Relaxed point defects in AlOsTi6Ru6 (C2/m)

Each is one defect in a periodic cell, named by the atoms that it adds and removes. Nearby atoms may have rearranged, and its site needn't be the most stable one. Unless it was free, the lattice is the bulk crystal's, which may come from another functional.

One Ti vacancy (Al6Os6Ru36Ti35), relaxed in r2SCAN:
83
Lattice="0.7236 6.4868 7.1349 -0.7236 6.4868 -7.1349 -11.5157 0 14.2641" pbc="T T T"
Ti -2.123 6.487 -3.094
Ru -0.715 4.32 -2.565
Ru -0.715 8.654 -2.565
Ru -4.314 6.487 -1.542
Ti -2.829 4.33 -1.017
Ti -2.829 8.644 -1.017
Ru -1.47 2.158 -0.517
Ru -1.453 6.487 -0.517
Ru -1.47 10.815 -0.517
Ti -3.641 6.487 1.006
Ru -2.162 4.322 1.538
Ru -2.162 8.651 1.538
Ti -0.694 2.155 1.967
Ti -0.698 6.487 1.978
Ti -0.694 10.818 1.967
Ru -5.759 6.487 2.563
Ti -4.341 4.327 3.071
Ti -4.341 8.646 3.071
Os -2.875 2.16 3.562
Os -2.876 6.487 3.563
Os -2.875 10.813 3.562
Ti -1.424 4.322 4.058
Ti -7.915 6.487 4.075
Ti -1.424 8.652 4.058
Ru -6.487 4.316 4.574
Ru -0.008 6.487 4.578
Ru -6.487 8.657 4.574
Ti -5.05 2.159 5.155
Ti -5.064 6.487 5.167
Ti -5.05 10.814 5.155
Ru -3.594 4.322 5.589
Ru -10.082 6.487 5.606
Ru -3.594 8.652 5.589
Ti -2.114 6.487 6.123
Ti -8.618 4.384 6.185
Ti -8.618 8.589 6.185
Ru -7.224 2.163 6.616
Ru -7.193 6.487 6.602
Ru -7.224 10.811 6.616
Al -5.761 4.32 7.131
Al -12.214 6.487 7.134
Al -5.761 8.654 7.131
Ru -4.296 2.161 7.646
Ru -4.297 6.487 7.648
Ru -4.296 10.812 7.646
Ti -2.921 4.322 8.141
Ti -2.921 8.651 8.141
Ru -7.907 4.312 8.685
Ru -1.447 6.487 8.664
Ru -7.907 8.662 8.685
Ti -6.488 2.177 9.108
Ti -6.54 6.487 9.084
Ti -6.488 10.797 9.108
Ru -5.031 4.328 9.693
Ru -11.523 6.487 9.681
Ru -5.031 8.646 9.693
Ti -10.067 4.382 10.141
Ti -10.067 8.592 10.141
Ti -3.622 6.487 10.2
Os -8.64 2.167 10.71
Os -8.621 6.487 10.717
Os -8.64 10.807 10.71
Ti -7.201 4.318 11.203
Ti -7.201 8.655 11.203
Ru -5.749 6.487 11.703
Ti -10.789 2.174 12.288
Ti -10.79 6.487 12.275
Ti -10.789 10.8 12.288
Ru -9.35 4.318 12.719
Ru -9.35 8.656 12.719
Ti -7.877 6.487 13.244
Al -11.502 4.315 14.268
Al -5.04 6.487 14.271
Al -11.502 8.659 14.268
Ru -10.065 2.158 14.775
Ru -10.049 6.487 14.776
Ru -10.065 10.816 14.775
Ti -8.682 4.315 15.274
Ti -8.682 8.659 15.274
Ru -7.202 6.487 15.817
Ru -10.789 4.324 16.835
Ru -10.789 8.65 16.835
Ti -9.351 6.487 17.367

One Ru vacancy (Al6Os6Ru35Ti36), relaxed in r2SCAN:
83
Lattice="0.7236 6.4868 7.1349 -0.7236 6.4868 -7.1349 -11.5157 0 14.2641" pbc="T T T"
Ti -2.091 6.487 -3.112
Ru -0.719 4.327 -2.56
Ru -0.719 8.647 -2.56
Ru -4.297 6.487 -1.551
Ti -2.829 4.327 -1.009
Ti -2.829 8.647 -1.009
Ru -1.461 2.149 -0.505
Ru -1.454 6.487 -0.519
Ru -1.461 10.824 -0.505
Al 0 4.33 0.006
Al -6.474 6.487 -0.001
Al 0 8.644 0.006
Ti -3.638 6.487 1.003
Ru -2.158 4.311 1.543
Ru -2.158 8.662 1.543
Ti -0.682 2.116 1.982
Ti -0.707 6.487 1.972
Ti -0.682 10.857 1.982
Ru -5.759 6.487 2.56
Ti -4.327 4.321 3.068
Ti -4.327 8.653 3.068
Os -2.869 2.158 3.566
Os -2.876 6.487 3.564
Os -2.869 10.816 3.566
Ti -1.426 4.321 4.06
Ti -7.916 6.487 4.064
Ti -1.426 8.652 4.06
Ru -6.484 4.324 4.571
Ru 0.003 6.487 4.576
Ru -6.484 8.65 4.571
Ti -5.04 2.161 5.155
Ti -5.05 6.487 5.156
Ti -5.04 10.813 5.155
Ru -3.592 4.325 5.591
Ru -10.084 6.487 5.596
Ru -3.592 8.649 5.591
Ti -8.6 4.326 6.128
Ti -2.113 6.487 6.12
Ti -8.6 8.647 6.128
Ru -7.217 2.161 6.62
Ru -7.241 6.487 6.625
Ru -7.217 10.812 6.62
Al -5.763 4.323 7.132
Al -5.763 8.651 7.132
Al -12.23 6.487 7.159
Ru -4.291 2.163 7.645
Ru -4.308 6.487 7.641
Ru -4.291 10.81 7.645
Ti -2.921 4.324 8.142
Ti -2.921 8.65 8.142
Ti -9.468 6.487 8.179
Ru -7.931 4.328 8.674
Ru -1.457 6.487 8.679
Ru -7.931 8.646 8.674
Ti -6.473 2.165 9.111
Ti -6.476 6.487 9.103
Ti -6.473 10.808 9.111
Ru -5.035 4.325 9.694
Ru -5.035 8.649 9.694
Ti -10.12 4.371 10.189
Ti -3.604 6.487 10.209
Ti -10.12 8.602 10.189
Os -8.648 2.173 10.696
Os -8.637 6.487 10.692
Os -8.648 10.801 10.696
Ti -7.188 4.322 11.195
Ti -7.188 8.652 11.195
Ru -5.75 6.487 11.707
Ti -10.805 6.487 12.244
Ti -10.806 2.169 12.281
Ti -10.806 10.805 12.281
Ru -9.346 4.334 12.715
Ru -9.346 8.639 12.715
Ti -7.868 6.487 13.265
Ru -10.05 2.174 14.774
Ru -10.054 6.487 14.766
Ru -10.05 10.8 14.774
Ti -8.68 4.328 15.273
Ti -8.68 8.646 15.273
Ru -7.202 6.487 15.81
Ru -10.794 4.316 16.825
Ru -10.794 8.657 16.825
Ti -9.369 6.487 17.338

One Os vacancy (Al6Os5Ru36Ti36), relaxed in r2SCAN:
83
Lattice="0.7236 6.4868 7.1349 -0.7236 6.4868 -7.1349 -11.5157 0 14.2641" pbc="T T T"
Ti -2.185 6.546 -3.089
Ru -0.733 4.338 -2.566
Ru -0.718 8.649 -2.562
Ru -4.319 6.487 -1.541
Ti -2.859 8.649 -1.062
Ti -2.837 4.326 -1.012
Ru -1.465 2.162 -0.511
Ru -1.468 6.499 -0.525
Ru -1.468 10.799 -0.525
Al -0.001 4.328 -0.005
Al -6.481 6.483 0.002
Al -0.002 8.649 0.006
Ti -3.645 6.485 1.009
Ru -2.163 4.324 1.538
Ru -2.173 8.649 1.526
Ti -0.743 2.162 1.992
Ti -0.716 6.486 1.976
Ti -0.716 10.812 1.976
Ru -5.749 6.473 2.563
Ti -4.296 4.266 3.086
Ti -4.325 8.649 3.069
Os -2.879 6.476 3.566
Os -2.879 10.822 3.566
Ti -1.461 4.266 4.046
Ti -7.905 6.484 4.059
Ti -1.433 8.649 4.063
Ru -6.474 4.321 4.569
Ru -0.009 6.473 4.569
Ru -6.478 8.649 4.568
Ti -5.015 2.162 5.14
Ti -5.042 6.486 5.156
Ti -5.042 10.812 5.156
Ru -3.595 4.324 5.594
Ru -10.076 6.486 5.588
Ru -3.585 8.649 5.606
Ti -8.589 4.324 6.122
Ti -2.113 6.485 6.123
Ti -8.597 8.649 6.122
Ru -7.205 2.162 6.613
Ru -7.22 6.488 6.618
Ru -7.22 10.81 6.618
Al -5.757 4.328 7.137
Al 0.723 6.483 7.13
Al -5.756 8.649 7.126
Ru -4.293 2.162 7.643
Ru -4.29 6.499 7.657
Ru -4.29 10.799 7.657
Ti -2.921 4.326 8.144
Ti -9.408 6.488 8.139
Ti -2.899 8.649 8.194
Ru -7.921 4.326 8.673
Ru -1.439 6.487 8.673
Ru -7.936 8.649 8.67
Ti -6.463 2.162 9.107
Ti -6.463 6.486 9.11
Ti -6.463 10.813 9.11
Ru -5.025 4.338 9.698
Ru -11.523 6.49 9.692
Ru -5.04 8.649 9.694
Ti -10.093 4.327 10.202
Ti -3.573 6.546 10.221
Ti -10.09 8.649 10.199
Os -8.637 2.162 10.698
Os -8.637 6.487 10.698
Os -8.637 10.811 10.698
Ti -7.181 4.327 11.194
Ti -7.184 8.649 11.197
Ru -5.751 6.49 11.704
Ti -10.81 2.162 12.289
Ti -10.811 6.486 12.286
Ti -10.811 10.813 12.286
Ru -9.353 4.326 12.723
Ru -9.338 8.649 12.726
Ti -7.866 6.488 13.257
Ru -10.068 2.162 14.783
Ru -10.054 6.488 14.778
Ru -10.054 10.81 14.778
Ti -8.684 4.324 15.274
Ti -8.677 8.649 15.274
Ru -7.197 6.486 15.808
Ru -10.799 4.321 16.827
Ru -10.796 8.649 16.828
Ti -9.369 6.484 17.337

One Al vacancy (Al5Os6Ru36Ti36), relaxed in r2SCAN:
83
Lattice="0.7236 6.4868 7.1349 -0.7236 6.4868 -7.1349 -11.5157 0 14.2641" pbc="T T T"
Ti -2.146 6.487 -3.08
Ru -0.722 4.321 -2.565
Ru -0.722 8.652 -2.565
Ru -4.312 6.487 -1.545
Ti -2.823 4.309 -1.005
Ti -2.823 8.664 -1.005
Ru -1.47 2.171 -0.514
Ru -1.461 6.487 -0.515
Ru -1.47 10.802 -0.514
Al 0 4.331 0
Al 0 8.643 0
Ti -3.639 6.487 1.002
Ru -2.163 4.326 1.546
Ru -2.163 8.648 1.546
Ti -0.701 2.132 1.946
Ti -0.701 10.841 1.946
Ti -0.707 6.487 1.997
Ru -5.76 6.487 2.558
Ti -4.33 4.325 3.067
Ti -4.33 8.649 3.067
Os -2.874 2.167 3.565
Os -2.884 6.487 3.57
Os -2.874 10.807 3.565
Ti -1.419 4.323 4.065
Ti -7.926 6.487 4.073
Ti -1.419 8.651 4.065
Ru -6.484 4.325 4.572
Ru -0.005 6.487 4.566
Ru -6.484 8.649 4.572
Ti -5.04 2.158 5.155
Ti -5.044 6.487 5.157
Ti -5.04 10.815 5.155
Ru -3.596 4.328 5.591
Ru -10.067 6.487 5.587
Ru -3.596 8.646 5.591
Ti -8.608 4.332 6.128
Ti -2.074 6.487 6.132
Ti -8.608 8.642 6.128
Ru -7.221 2.164 6.618
Ru -7.219 6.487 6.624
Ru -7.221 10.809 6.618
Al -5.758 0 7.132
Al -5.758 4.321 7.132
Al -5.758 8.653 7.132
Ru -4.294 2.164 7.646
Ru -4.297 6.487 7.641
Ru -4.294 10.809 7.646
Ti -2.907 4.332 8.136
Ti -9.442 6.487 8.132
Ti -2.907 8.642 8.136
Ru -7.92 4.328 8.673
Ru -1.448 6.487 8.677
Ru -7.92 8.646 8.673
Ti -6.476 2.158 9.109
Ti -6.472 6.487 9.108
Ti -6.476 10.815 9.109
Ru -5.032 4.325 9.693
Ru -11.511 6.487 9.698
Ru -5.032 8.649 9.693
Ti -10.097 4.323 10.199
Ti -3.589 6.487 10.191
Ti -10.097 8.651 10.199
Os -8.641 2.167 10.699
Os -8.632 6.487 10.694
Os -8.641 10.807 10.699
Ti -7.186 4.325 11.197
Ti -7.186 8.649 11.197
Ru -5.756 6.487 11.706
Ti -10.815 2.132 12.318
Ti -10.809 6.487 12.268
Ti -10.815 10.841 12.318
Ru -9.353 4.326 12.718
Ru -9.353 8.648 12.718
Ti -7.877 6.487 13.263
Ru -10.046 2.171 14.778
Ru -10.055 6.487 14.779
Ru -10.046 10.802 14.778
Ti -8.693 4.309 15.269
Ti -8.693 8.664 15.269
Ru -7.203 6.487 15.81
Ru -10.794 4.321 16.829
Ru -10.794 8.652 16.829
Ti -9.37 6.487 17.344
